Relaxed surfaces of Au2Pt2IrRu2 (Pnma)

Miller indices refer to the conventional cell with roughly a = 32.5 Å, b = 2.8 Å, c = 4.8 Å. A slab's termination, or an adsorbate's site, needn't be the most stable one. Unless it was free, the lattice is the bulk crystal's, which may come from another functional.

A (100) slab (8 Au, 4 Ir, 8 Pt and 8 Ru atoms), relaxed in r2SCAN:
28
Lattice="2.7578 0 0 0 4.7785 0 0 0 44.2607" pbc="T T F"
Au 0.689 0.383 7.193
Au 2.068 2.772 7.16
Pt 2.068 1.179 9.687
Pt 0.689 3.571 9.69
Ir 0.689 1.982 11.965
Ru 2.068 4.373 11.969
Ru 0.689 0.388 14.03
Ru 2.068 2.779 14.032
Ru 0.689 1.983 16.1
Ir 2.068 4.37 16.106
Pt 2.068 1.186 18.377
Pt 0.689 3.571 18.381
Au 2.068 2.778 20.845
Au 0.689 0.39 20.856
Au 0.689 2 23.415
Au 2.068 4.388 23.404
Pt 2.068 1.207 25.879
Pt 0.689 3.592 25.883
Ir 0.689 0.408 28.155
Ru 2.068 2.796 28.161
Ru 0.689 1.999 30.229
Ru 2.068 4.391 30.231
Ru 0.689 0.406 32.291
Ir 2.068 2.796 32.296
Pt 2.068 1.208 34.571
Pt 0.689 3.6 34.574
Au 0.689 2.006 37.1
Au 2.068 4.396 37.068

A (100) slab with F added as an adsorbate (16 Au, 1 F, 8 Ir, 16 Pt and 16 Ru atoms), relaxed in r2SCAN with the first 48 atoms held:
57
Lattice="-5.5156 0 0 -2.7578 -4.7785 0 0 0 44.2607" pbc="T T F"
Au -7.584 -4.396 5.943
Au -4.826 -4.396 5.943
Au -6.205 -2.006 5.91
Au -3.447 -2.006 5.91
Pt -6.205 -3.6 8.437
Pt -3.447 -3.6 8.437
Pt -4.826 -1.208 8.44
Pt -2.068 -1.208 8.44
Ir -4.826 -2.796 10.715
Ir -2.068 -2.796 10.715
Ru -3.447 -0.406 10.719
Ru -0.689 -0.406 10.719
Ru -7.584 -4.391 12.78
Ru -4.826 -4.391 12.78
Ru -6.205 -1.999 12.782
Ru -3.447 -1.999 12.782
Ru -4.826 -2.796 14.85
Ru -2.068 -2.796 14.85
Ir -3.447 -0.408 14.856
Ir -0.689 -0.408 14.856
Pt -6.205 -3.592 17.127
Pt -3.447 -3.592 17.127
Pt -4.826 -1.207 17.131
Pt -2.068 -1.207 17.131
Au -7.584 -4.388 19.606
Au -4.826 -4.388 19.606
Au -6.205 -2 19.595
Au -3.447 -2 19.595
Au -4.826 -2.778 22.165
Au -2.068 -2.778 22.165
Au -3.447 -0.39 22.154
Au -0.689 -0.39 22.154
Pt -6.205 -3.571 24.629
Pt -3.447 -3.571 24.629
Pt -4.826 -1.186 24.633
Pt -2.068 -1.186 24.633
Ir -7.584 -4.37 26.905
Ir -4.826 -4.37 26.905
Ru -6.205 -1.983 26.911
Ru -3.447 -1.983 26.911
Ru -4.826 -2.779 28.979
Ru -2.068 -2.779 28.979
Ru -3.447 -0.388 28.981
Ru -0.689 -0.388 28.981
Ru -7.584 -4.373 31.041
Ru -4.826 -4.373 31.041
Ir -6.205 -1.982 31.046
Ir -3.447 -1.982 31.046
Pt -6.205 -3.571 33.307
Pt -3.447 -3.575 33.303
Pt -4.827 -1.179 33.306
Pt -2.067 -1.179 33.306
Au -0.689 -0.376 35.732
Au -4.827 -2.766 35.79
Au -2.068 -2.766 35.79
Au -3.447 -0.377 35.771
F -0.689 -0.375 37.77

A (100) slab with F added as an adsorbate (16 Au, 1 F, 8 Ir, 16 Pt and 16 Ru atoms), relaxed in r2SCAN with the first 48 atoms held:
57
Lattice="-5.5156 0 0 -2.7578 -4.7785 0 0 0 44.2607" pbc="T T F"
Au -7.584 -4.396 5.943
Au -4.826 -4.396 5.943
Au -6.205 -2.006 5.91
Au -3.447 -2.006 5.91
Pt -6.205 -3.6 8.437
Pt -3.447 -3.6 8.437
Pt -4.826 -1.208 8.44
Pt -2.068 -1.208 8.44
Ir -4.826 -2.796 10.715
Ir -2.068 -2.796 10.715
Ru -3.447 -0.406 10.719
Ru -0.689 -0.406 10.719
Ru -7.584 -4.391 12.78
Ru -4.826 -4.391 12.78
Ru -6.205 -1.999 12.782
Ru -3.447 -1.999 12.782
Ru -4.826 -2.796 14.85
Ru -2.068 -2.796 14.85
Ir -3.447 -0.408 14.856
Ir -0.689 -0.408 14.856
Pt -6.205 -3.592 17.127
Pt -3.447 -3.592 17.127
Pt -4.826 -1.207 17.131
Pt -2.068 -1.207 17.131
Au -7.584 -4.388 19.606
Au -4.826 -4.388 19.606
Au -6.205 -2 19.595
Au -3.447 -2 19.595
Au -4.826 -2.778 22.165
Au -2.068 -2.778 22.165
Au -3.447 -0.39 22.154
Au -0.689 -0.39 22.154
Pt -6.205 -3.571 24.629
Pt -3.447 -3.571 24.629
Pt -4.826 -1.186 24.633
Pt -2.068 -1.186 24.633
Ir -7.584 -4.37 26.905
Ir -4.826 -4.37 26.905
Ru -6.205 -1.983 26.911
Ru -3.447 -1.983 26.911
Ru -4.826 -2.779 28.979
Ru -2.068 -2.779 28.979
Ru -3.447 -0.388 28.981
Ru -0.689 -0.388 28.981
Ru -7.584 -4.373 31.041
Ru -4.826 -4.373 31.041
Ir -6.205 -1.982 31.046
Ir -3.447 -1.982 31.046
Pt -6.201 -3.588 33.292
Pt -3.451 -3.588 33.292
Pt -4.826 -1.182 33.344
Pt -2.068 -1.195 33.292
Au -2.068 -2.906 35.734
Au -4.826 -2.912 35.762
Au -3.469 -0.528 35.776
Au -0.667 -0.528 35.776
F -2.068 -0.302 37.565

A (100) slab with F added as an adsorbate (16 Au, 1 F, 8 Ir, 16 Pt and 16 Ru atoms), relaxed in r2SCAN with the first 48 atoms held:
57
Lattice="-5.5156 0 0 -2.7578 -4.7785 0 0 0 44.2607" pbc="T T F"
Au -7.584 -4.396 5.943
Au -4.826 -4.396 5.943
Au -6.205 -2.006 5.91
Au -3.447 -2.006 5.91
Pt -6.205 -3.6 8.437
Pt -3.447 -3.6 8.437
Pt -4.826 -1.208 8.44
Pt -2.068 -1.208 8.44
Ir -4.826 -2.796 10.715
Ir -2.068 -2.796 10.715
Ru -3.447 -0.406 10.719
Ru -0.689 -0.406 10.719
Ru -7.584 -4.391 12.78
Ru -4.826 -4.391 12.78
Ru -6.205 -1.999 12.782
Ru -3.447 -1.999 12.782
Ru -4.826 -2.796 14.85
Ru -2.068 -2.796 14.85
Ir -3.447 -0.408 14.856
Ir -0.689 -0.408 14.856
Pt -6.205 -3.592 17.127
Pt -3.447 -3.592 17.127
Pt -4.826 -1.207 17.131
Pt -2.068 -1.207 17.131
Au -7.584 -4.388 19.606
Au -4.826 -4.388 19.606
Au -6.205 -2 19.595
Au -3.447 -2 19.595
Au -4.826 -2.778 22.165
Au -2.068 -2.778 22.165
Au -3.447 -0.39 22.154
Au -0.689 -0.39 22.154
Pt -6.205 -3.571 24.629
Pt -3.447 -3.571 24.629
Pt -4.826 -1.186 24.633
Pt -2.068 -1.186 24.633
Ir -7.584 -4.37 26.905
Ir -4.826 -4.37 26.905
Ru -6.205 -1.983 26.911
Ru -3.447 -1.983 26.911
Ru -4.826 -2.779 28.979
Ru -2.068 -2.779 28.979
Ru -3.447 -0.388 28.981
Ru -0.689 -0.388 28.981
Ru -7.584 -4.373 31.041
Ru -4.826 -4.373 31.041
Ir -6.205 -1.982 31.046
Ir -3.447 -1.982 31.046
Pt -6.208 -3.574 33.306
Pt -3.444 -3.574 33.306
Pt -4.826 -1.178 33.31
Pt -2.068 -1.181 33.288
Au -3.458 -0.379 35.742
Au -0.678 -0.379 35.742
Au -4.826 -2.774 35.773
Au -2.068 -2.786 35.78
F -2.068 -1.125 37.541
